Relaxed structures from a DFT study of trisilylamine adsorbed on β-Si3N4(0001) with 6.0 NH2 and 6.0 NH per nm²

They can include metastable forms and reference structures, such as a clean host or a free molecule. Learned potentials proposed many of the starting structures, and made any amorphous part.

A slab (H54N70Si48), relaxed in r2SCAN+rVV10 with the first 60 atoms held:
172
Lattice="13.1581 0 0 -6.5791 11.3953 0 0 0 30" pbc="T T F"
H 10.907 0.976 5
H 6.859 1.361 5
H 1.971 1.461 5
H 4.328 4.775 5
H 0.28 5.159 5
H 8.55 5.26 5
H -2.251 8.573 5
H 6.859 8.957 5
H 1.971 9.058 5
H 4.546 1.866 5.36
H -0.657 2.727 5.36
H 9.268 3.005 5.359
H -2.033 5.664 5.36
H 5.922 6.525 5.36
H 2.689 6.803 5.359
H 4.546 9.463 5.36
H -0.657 10.323 5.36
H -3.89 10.602 5.359
N 8.772 0 6.197
Si 10.487 0.212 6.197
Si 7.731 1.379 6.197
Si 1.52 2.207 6.197
N -0.203 2.392 6.197
N 4.609 2.426 6.197
N 8.752 2.779 6.197
N 2.193 3.798 6.197
Si 3.908 4.011 6.197
Si 1.152 5.177 6.197
Si 8.099 6.006 6.197
N -1.97 6.225 6.197
N 6.376 6.191 6.197
N 2.173 6.577 6.197
N -4.386 7.597 6.197
Si -2.672 7.809 6.197
Si 7.731 8.975 6.197
Si 1.52 9.804 6.197
N -0.203 9.989 6.197
N 4.609 10.023 6.197
N -4.406 10.375 6.197
N 4.386 0 7.649
N 10.985 1.02 7.649
N 1.97 1.372 7.649
N 6.782 1.406 7.649
Si 5.059 1.591 7.649
Si -1.152 2.42 7.649
Si 9.251 3.586 7.649
N -2.193 3.799 7.649
N 4.406 4.818 7.649
N 0.203 5.205 7.649
N 8.549 5.171 7.649
Si -1.52 5.389 7.649
Si 5.427 6.218 7.649
Si 2.672 7.384 7.649
N 4.386 7.597 7.649
N -2.173 8.617 7.649
N 1.97 8.969 7.649
N 6.782 9.003 7.649
Si 5.059 9.188 7.649
Si -1.152 10.017 7.649
Si -3.908 11.183 7.649
N 8.771 0.001 9.133
Si 10.493 0.2 9.103
Si 7.737 1.39 9.103
Si 1.506 2.208 9.102
N -0.218 2.39 9.093
N 4.618 2.413 9.096
N 8.758 2.792 9.093
N 2.193 3.798 9.131
Si 3.914 3.999 9.103
Si 1.16 5.189 9.102
Si 8.084 6.007 9.102
N -1.961 6.213 9.093
N 6.359 6.19 9.095
N 2.181 6.592 9.095
N -4.387 7.597 9.131
Si -2.666 7.797 9.101
Si 7.738 8.988 9.103
Si 1.506 9.805 9.103
N -0.219 9.99 9.096
N 4.617 10.01 9.095
N -4.398 10.39 9.097
N 10.991 1.001 10.557
N 1.95 1.377 10.558
N 6.795 1.422 10.562
Si 5.073 1.588 10.558
Si -1.165 2.408 10.553
Si 9.25 3.605 10.551
N -2.191 3.799 10.638
N 4.412 4.8 10.558
N 0.217 5.22 10.556
N 8.53 5.174 10.556
Si -1.502 5.383 10.551
Si 5.415 6.207 10.558
Si 2.667 7.402 10.557
N 4.386 7.598 10.649
N -2.168 8.599 10.556
N 1.951 8.976 10.558
N 6.796 9.019 10.559
Si 5.076 9.185 10.558
Si -1.164 10.006 10.556
Si -3.913 11.2 10.559
N 4.385 0.001 10.652
N -0.162 2.427 11.934
N 4.56 2.45 11.942
N 8.771 2.725 11.932
N -2.021 6.242 11.931
N 6.421 6.218 11.939
N 2.175 6.525 11.938
N -0.156 10.022 11.936
N 4.56 10.049 11.939
N -4.401 10.319 11.942
Si 10.478 0.227 12.022
Si 7.733 1.371 12.017
Si 1.53 2.214 12.018
Si 3.895 4.026 12.022
Si 1.143 5.164 12.021
Si 8.115 6.006 12.02
Si -2.683 7.814 12.012
Si 7.724 8.959 12.023
Si 1.539 9.808 12.024
N 8.771 0.004 12.188
N 2.191 3.801 12.183
N -4.386 7.596 12.18
H 4.143 1.819 12.626
H 9.529 2.68 12.612
H -0.503 3.103 12.617
H -2.433 5.61 12.616
H 2.929 6.484 12.623
H 6.084 6.898 12.621
H 4.147 9.417 12.624
H -3.653 10.29 12.633
H -0.517 10.659 12.641
N 10.92 1.127 13.43
N 2.075 1.381 13.427
N 4.337 4.925 13.429
N 0.143 5.097 13.429
N 8.679 5.178 13.428
N -2.214 8.678 13.438
N 6.726 8.887 13.43
N 2.1 8.974 13.429
N 6.755 1.39 13.459
H 6.112 2.174 13.492
H 1.758 0.433 13.566
H 11.901 1.333 13.559
H 8.373 4.225 13.563
H 5.314 5.142 13.563
H -0.524 5.842 13.567
H 1.786 8.023 13.56
H -1.216 8.8 13.557
H 6.059 9.632 13.57
H 10.499 0.791 14.286
H 7.346 1.4 14.284
H 2.032 1.914 14.284
H 3.903 4.613 14.286
H 0.637 4.882 14.284
H 8.617 5.713 14.283
H -2.622 8.282 14.276
H 7.223 8.668 14.283
H 2.021 9.506 14.284
H 4.305 0.106 14.356
H -0.14 10.381 14.975
Si -1.349 11.109 15.432
H -4.497 10.956 15.797
H -4.35 8.56 16.019
H 5.672 0.915 16.191
H -0.673 7.794 16.319
N -2.167 9.995 16.513
Si -3.883 9.861 16.586
Si -1.184 8.801 17.29
H -0.013 9.433 17.948
H -4.379 9.923 17.984
H -2.008 8.097 18.305

A slab (H54N70Si48), relaxed in r2SCAN+rVV10 with the first 60 atoms held:
172
Lattice="13.1581 0 0 -6.5791 11.3953 0 0 0 30" pbc="T T F"
H 10.907 0.976 5
H 6.859 1.361 5
H 1.971 1.461 5
H 4.328 4.775 5
H 0.28 5.159 5
H 8.55 5.26 5
H -2.251 8.573 5
H 6.859 8.957 5
H 1.971 9.058 5
H 4.546 1.866 5.36
H -0.657 2.727 5.36
H 9.268 3.005 5.359
H -2.033 5.664 5.36
H 5.922 6.525 5.36
H 2.689 6.803 5.359
H 4.546 9.463 5.36
H -0.657 10.323 5.36
H -3.89 10.602 5.359
N 8.772 0 6.197
Si 10.487 0.212 6.197
Si 7.731 1.379 6.197
Si 1.52 2.207 6.197
N -0.203 2.392 6.197
N 4.609 2.426 6.197
N 8.752 2.779 6.197
N 2.193 3.798 6.197
Si 3.908 4.011 6.197
Si 1.152 5.177 6.197
Si 8.099 6.006 6.197
N -1.97 6.225 6.197
N 6.376 6.191 6.197
N 2.173 6.577 6.197
N -4.386 7.597 6.197
Si -2.672 7.809 6.197
Si 7.731 8.975 6.197
Si 1.52 9.804 6.197
N -0.203 9.989 6.197
N 4.609 10.023 6.197
N -4.406 10.375 6.197
N 4.386 0 7.649
N 10.985 1.02 7.649
N 1.97 1.372 7.649
N 6.782 1.406 7.649
Si 5.059 1.591 7.649
Si -1.152 2.42 7.649
Si 9.251 3.586 7.649
N -2.193 3.799 7.649
N 4.406 4.818 7.649
N 0.203 5.205 7.649
N 8.549 5.171 7.649
Si -1.52 5.389 7.649
Si 5.427 6.218 7.649
Si 2.672 7.384 7.649
N 4.386 7.597 7.649
N -2.173 8.617 7.649
N 1.97 8.969 7.649
N 6.782 9.003 7.649
Si 5.059 9.188 7.649
Si -1.152 10.017 7.649
Si -3.908 11.183 7.649
N 8.772 0 9.131
Si 10.493 0.2 9.102
Si 7.738 1.39 9.101
Si 1.506 2.208 9.101
N -0.218 2.391 9.093
N 4.618 2.413 9.096
N 8.758 2.792 9.094
N 2.193 3.798 9.13
Si 3.914 3.999 9.103
Si 1.159 5.189 9.102
Si 8.084 6.007 9.102
N -1.961 6.213 9.094
N 6.359 6.19 9.095
N 2.181 6.591 9.095
N -4.386 7.597 9.131
Si -2.665 7.798 9.102
Si 7.738 8.987 9.102
Si 1.506 9.804 9.103
N -0.22 9.989 9.097
N 4.617 10.009 9.096
N -4.398 10.389 9.096
N 10.991 1.002 10.556
N 1.951 1.376 10.556
N 6.796 1.419 10.558
Si 5.075 1.587 10.558
Si -1.166 2.41 10.552
Si 9.248 3.604 10.552
N -2.193 3.8 10.64
N 4.411 4.8 10.558
N 0.217 5.22 10.556
N 8.53 5.175 10.556
Si -1.502 5.385 10.553
Si 5.415 6.206 10.558
Si 2.667 7.401 10.558
N 4.386 7.596 10.65
N -2.167 8.598 10.557
N 1.951 8.974 10.559
N 6.796 9.016 10.557
Si 5.076 9.183 10.557
Si -1.164 10.005 10.559
Si -3.913 11.198 10.558
N 4.385 0 10.653
N -0.164 2.43 11.932
N 4.563 2.453 11.941
N 8.764 2.724 11.933
N -2.017 6.245 11.935
N 6.421 6.216 11.94
N 2.173 6.525 11.94
N -0.156 10.023 11.94
N 4.565 10.048 11.939
N -4.405 10.323 11.941
Si 10.482 0.226 12.02
Si 7.735 1.363 12.013
Si 1.529 2.215 12.012
Si 3.895 4.026 12.023
Si 1.143 5.163 12.021
Si 8.116 6.006 12.02
Si -2.68 7.817 12.018
Si 7.724 8.958 12.021
Si 1.539 9.806 12.023
N 8.776 -0.001 12.184
N 2.191 3.799 12.18
N -4.385 7.596 12.182
H 4.165 1.822 12.635
H 9.521 2.68 12.614
H -0.502 3.109 12.613
H -2.429 5.613 12.62
H 2.928 6.48 12.624
H 6.08 6.891 12.624
H 4.153 9.416 12.625
H -3.65 10.281 12.625
H -0.508 10.677 12.637
N 10.922 1.127 13.429
N 6.75 1.345 13.444
N 2.048 1.375 13.435
N 4.33 4.928 13.432
N 0.146 5.088 13.43
N 8.679 5.175 13.427
N -2.234 8.706 13.427
N 6.727 8.887 13.431
N 2.096 8.976 13.432
H 1.702 0.428 13.528
H 6.138 2.147 13.532
H 11.901 1.338 13.558
H 8.372 4.223 13.562
H 5.308 5.133 13.573
H -0.52 5.834 13.576
H 1.787 8.025 13.567
H -1.254 8.901 13.576
H 6.066 9.637 13.575
H 10.501 0.794 14.285
H 7.308 1.237 14.283
H 1.869 1.906 14.279
H 3.894 4.599 14.283
H 0.641 4.86 14.281
H 8.622 5.709 14.282
H -2.691 8.416 14.28
H 7.228 8.671 14.282
H 2.033 9.512 14.286
H -2.274 11.205 14.466
H 4.585 2.195 15.093
Si 4.427 0.793 15.555
H -3.95 9.649 16.004
H -5.938 11.015 16.029
H 2.037 3.247 16.166
H 5.615 0.457 16.391
N 2.981 0.786 16.541
Si -4.617 10.793 16.677
Si 2.485 2.294 17.224
H 3.597 2.942 17.962
H 1.345 2.049 18.142
H -4.866 10.439 18.097

A slab (H54N70Si48), relaxed in r2SCAN+rVV10 with the first 60 atoms held:
172
Lattice="13.1581 0 0 -6.5791 11.3953 0 0 0 30" pbc="T T F"
H 10.907 0.976 5
H 6.859 1.361 5
H 1.971 1.461 5
H 4.328 4.775 5
H 0.28 5.159 5
H 8.55 5.26 5
H -2.251 8.573 5
H 6.859 8.957 5
H 1.971 9.058 5
H 4.546 1.866 5.36
H -0.657 2.727 5.36
H 9.268 3.005 5.359
H -2.033 5.664 5.36
H 5.922 6.525 5.36
H 2.689 6.803 5.359
H 4.546 9.463 5.36
H -0.657 10.323 5.36
H -3.89 10.602 5.359
N 8.772 0 6.197
Si 10.487 0.212 6.197
Si 7.731 1.379 6.197
Si 1.52 2.207 6.197
N -0.203 2.392 6.197
N 4.609 2.426 6.197
N 8.752 2.779 6.197
N 2.193 3.798 6.197
Si 3.908 4.011 6.197
Si 1.152 5.177 6.197
Si 8.099 6.006 6.197
N -1.97 6.225 6.197
N 6.376 6.191 6.197
N 2.173 6.577 6.197
N -4.386 7.597 6.197
Si -2.672 7.809 6.197
Si 7.731 8.975 6.197
Si 1.52 9.804 6.197
N -0.203 9.989 6.197
N 4.609 10.023 6.197
N -4.406 10.375 6.197
N 4.386 0 7.649
N 10.985 1.02 7.649
N 1.97 1.372 7.649
N 6.782 1.406 7.649
Si 5.059 1.591 7.649
Si -1.152 2.42 7.649
Si 9.251 3.586 7.649
N -2.193 3.799 7.649
N 4.406 4.818 7.649
N 0.203 5.205 7.649
N 8.549 5.171 7.649
Si -1.52 5.389 7.649
Si 5.427 6.218 7.649
Si 2.672 7.384 7.649
N 4.386 7.597 7.649
N -2.173 8.617 7.649
N 1.97 8.969 7.649
N 6.782 9.003 7.649
Si 5.059 9.188 7.649
Si -1.152 10.017 7.649
Si -3.908 11.183 7.649
N 8.772 0 9.131
Si 10.493 0.201 9.103
Si 7.739 1.391 9.102
Si 1.505 2.208 9.102
N -0.22 2.392 9.095
N 4.618 2.414 9.093
N 8.76 2.793 9.095
N 2.193 3.799 9.13
Si 3.914 3.999 9.102
Si 1.159 5.189 9.103
Si 8.085 6.006 9.103
N -1.962 6.211 9.095
N 6.359 6.191 9.096
N 2.182 6.591 9.097
N -4.387 7.597 9.132
Si -2.665 7.796 9.102
Si 7.737 8.987 9.102
Si 1.506 9.804 9.102
N -0.218 9.987 9.093
N 4.617 10.009 9.096
N -4.401 10.389 9.094
N 4.387 -0.001 10.639
N 10.991 1.001 10.558
N 1.951 1.375 10.556
N 6.796 1.421 10.555
Si 5.077 1.584 10.552
Si -1.163 2.407 10.558
Si 9.246 3.603 10.557
N -2.193 3.798 10.649
N 4.412 4.801 10.558
N 0.218 5.219 10.557
N 8.53 5.176 10.558
Si -1.503 5.385 10.558
Si 5.415 6.208 10.557
Si 2.666 7.4 10.56
N -2.168 8.598 10.556
N 1.95 8.973 10.557
N 6.794 9.017 10.56
Si 5.074 9.185 10.558
Si -1.165 10.004 10.552
Si -3.91 11.2 10.552
N 4.385 7.597 10.653
N -0.158 2.417 11.94
N 4.557 2.442 11.932
N 8.754 2.725 11.938
N 6.423 6.224 11.937
N -2.016 6.251 11.939
N 2.176 6.52 11.942
N -0.162 10.022 11.934
N 4.563 10.047 11.943
N -4.393 10.322 11.934
Si 10.476 0.227 12.022
Si 7.723 1.364 12.02
Si 1.536 2.206 12.02
Si 3.896 4.015 12.014
Si 1.144 5.158 12.022
Si 8.119 6.009 12.023
Si -2.679 7.824 12.021
Si 7.732 8.965 12.016
Si 1.531 9.81 12.018
N 8.771 0.001 12.182
N 2.193 3.796 12.181
N -4.385 7.6 12.184
H 4.139 1.809 12.613
H 9.51 2.681 12.621
H -0.496 3.097 12.621
H -2.428 5.619 12.625
H 2.919 6.494 12.639
H 6.071 6.873 12.637
H 4.148 9.416 12.628
H -3.634 10.276 12.613
H -0.503 10.698 12.617
N 10.915 1.127 13.43
N 6.721 1.294 13.426
N 2.101 1.379 13.429
N 4.372 4.876 13.443
N 0.142 5.079 13.427
N 8.681 5.176 13.428
N -2.239 8.725 13.429
N 2.076 8.977 13.426
H 5.369 5.031 13.528
N 6.755 8.957 13.456
H 6.107 9.734 13.521
H 1.795 0.427 13.568
H 11.893 1.339 13.565
H 6.049 2.036 13.559
H 8.372 4.222 13.553
H -0.519 5.828 13.577
H 1.76 8.029 13.565
H -1.259 8.931 13.561
H 10.482 0.811 14.286
H 7.212 1.08 14.283
H 2.041 1.918 14.283
H 4.013 4.437 14.282
H 0.638 4.843 14.274
H 8.587 5.705 14.284
H -2.663 8.391 14.284
H 7.339 8.927 14.284
H 2.033 9.51 14.283
H 4.278 7.75 14.46
H 6.341 6.481 14.977
Si 5.213 7.287 15.5
H 1.96 6.952 15.603
H 2.418 4.6 15.824
H 5.797 8.443 16.239
Si 2.637 5.939 16.446
N 4.307 6.318 16.645
H 6.577 5.771 17.82
H 1.988 5.892 17.783
Si 5.113 5.761 18.073
H 4.678 4.377 18.397
H 4.829 6.619 19.251

A slab (H54N70Si48), relaxed in r2SCAN+rVV10 with the first 60 atoms held:
172
Lattice="13.1581 0 0 -6.5791 11.3953 0 0 0 30" pbc="T T F"
H 10.907 0.976 5
H 6.859 1.361 5
H 1.971 1.461 5
H 4.328 4.775 5
H 0.28 5.159 5
H 8.55 5.26 5
H -2.251 8.573 5
H 6.859 8.957 5
H 1.971 9.058 5
H 4.546 1.866 5.36
H -0.657 2.727 5.36
H 9.268 3.005 5.359
H -2.033 5.664 5.36
H 5.922 6.525 5.36
H 2.689 6.803 5.359
H 4.546 9.463 5.36
H -0.657 10.323 5.36
H -3.89 10.602 5.359
N 8.772 0 6.197
Si 10.487 0.212 6.197
Si 7.731 1.379 6.197
Si 1.52 2.207 6.197
N -0.203 2.392 6.197
N 4.609 2.426 6.197
N 8.752 2.779 6.197
N 2.193 3.798 6.197
Si 3.908 4.011 6.197
Si 1.152 5.177 6.197
Si 8.099 6.006 6.197
N -1.97 6.225 6.197
N 6.376 6.191 6.197
N 2.173 6.577 6.197
N -4.386 7.597 6.197
Si -2.672 7.809 6.197
Si 7.731 8.975 6.197
Si 1.52 9.804 6.197
N -0.203 9.989 6.197
N 4.609 10.023 6.197
N -4.406 10.375 6.197
N 4.386 0 7.649
N 10.985 1.02 7.649
N 1.97 1.372 7.649
N 6.782 1.406 7.649
Si 5.059 1.591 7.649
Si -1.152 2.42 7.649
Si 9.251 3.586 7.649
N -2.193 3.799 7.649
N 4.406 4.818 7.649
N 0.203 5.205 7.649
N 8.549 5.171 7.649
Si -1.52 5.389 7.649
Si 5.427 6.218 7.649
Si 2.672 7.384 7.649
N 4.386 7.597 7.649
N -2.173 8.617 7.649
N 1.97 8.969 7.649
N 6.782 9.003 7.649
Si 5.059 9.188 7.649
Si -1.152 10.017 7.649
Si -3.908 11.183 7.649
N 8.772 0 9.131
Si 10.493 0.199 9.102
Si 7.738 1.39 9.101
Si 1.506 2.208 9.101
N -0.219 2.391 9.093
N 4.618 2.413 9.096
N 8.758 2.792 9.093
N 2.193 3.798 9.13
Si 3.914 3.999 9.103
Si 1.159 5.189 9.102
Si 8.084 6.007 9.102
N -1.961 6.212 9.093
N 6.359 6.19 9.095
N 2.181 6.591 9.095
N -4.386 7.597 9.131
Si -2.665 7.797 9.102
Si 7.738 8.987 9.102
Si 1.506 9.804 9.103
N -0.22 9.989 9.097
N 4.617 10.009 9.095
N -4.398 10.389 9.096
N 10.991 1.001 10.556
N 1.951 1.376 10.556
N 6.795 1.419 10.558
Si 5.075 1.587 10.558
Si -1.166 2.41 10.551
Si 9.247 3.604 10.552
N -2.194 3.8 10.639
N 4.411 4.8 10.558
N 0.217 5.219 10.556
N 8.529 5.175 10.556
Si -1.502 5.385 10.553
Si 5.415 6.206 10.558
Si 2.667 7.401 10.558
N 4.386 7.596 10.65
N -2.167 8.598 10.557
N 1.951 8.974 10.558
N 6.796 9.016 10.557
Si 5.076 9.183 10.557
Si -1.164 10.005 10.559
Si -3.913 11.198 10.558
N 4.385 0 10.653
N -0.164 2.43 11.932
N 4.563 2.453 11.941
N 8.764 2.724 11.933
N -2.017 6.245 11.934
N 6.421 6.217 11.94
N 2.173 6.525 11.94
N -0.156 10.023 11.94
N 4.566 10.048 11.939
N -4.405 10.323 11.941
Si 10.482 0.226 12.021
Si 7.734 1.363 12.013
Si 1.529 2.215 12.012
Si 3.895 4.026 12.023
Si 1.143 5.163 12.021
Si 8.116 6.006 12.02
Si -2.68 7.816 12.018
Si 7.724 8.958 12.021
Si 1.539 9.806 12.023
N 8.776 -0.001 12.183
N 2.191 3.799 12.18
N -4.385 7.596 12.182
H 4.165 1.822 12.635
H 9.521 2.68 12.614
H -0.502 3.108 12.613
H -2.429 5.613 12.62
H 2.928 6.48 12.624
H 6.08 6.891 12.624
H 4.154 9.416 12.625
H -3.65 10.28 12.625
H -0.508 10.677 12.637
N 10.922 1.127 13.429
N 6.75 1.344 13.444
N 2.047 1.375 13.435
N 4.33 4.928 13.432
N 0.145 5.088 13.43
N 8.68 5.175 13.427
N -2.232 8.705 13.427
N 6.727 8.887 13.431
N 2.096 8.976 13.432
H 1.702 0.428 13.527
H 6.138 2.146 13.532
H 11.901 1.337 13.558
H 8.372 4.223 13.562
H 5.308 5.133 13.572
H -0.52 5.833 13.575
H 1.787 8.025 13.567
H -1.253 8.899 13.575
H 6.066 9.638 13.575
H 10.501 0.794 14.285
H 7.308 1.236 14.283
H 1.867 1.905 14.279
H 3.895 4.599 14.283
H 0.64 4.86 14.281
H 8.623 5.709 14.282
H -2.688 8.414 14.28
H 7.228 8.671 14.281
H 2.034 9.512 14.286
H -2.277 11.201 14.456
H 4.58 2.188 15.094
Si 4.422 0.784 15.549
H -3.981 9.648 15.951
H -5.961 11.025 16.042
H 2.027 3.235 16.177
H 5.608 0.446 16.387
N 2.973 0.773 16.532
Si -4.628 10.782 16.66
Si 2.48 2.276 17.227
H 3.596 2.92 17.963
H 1.345 2.024 18.15
H -4.853 10.399 18.077
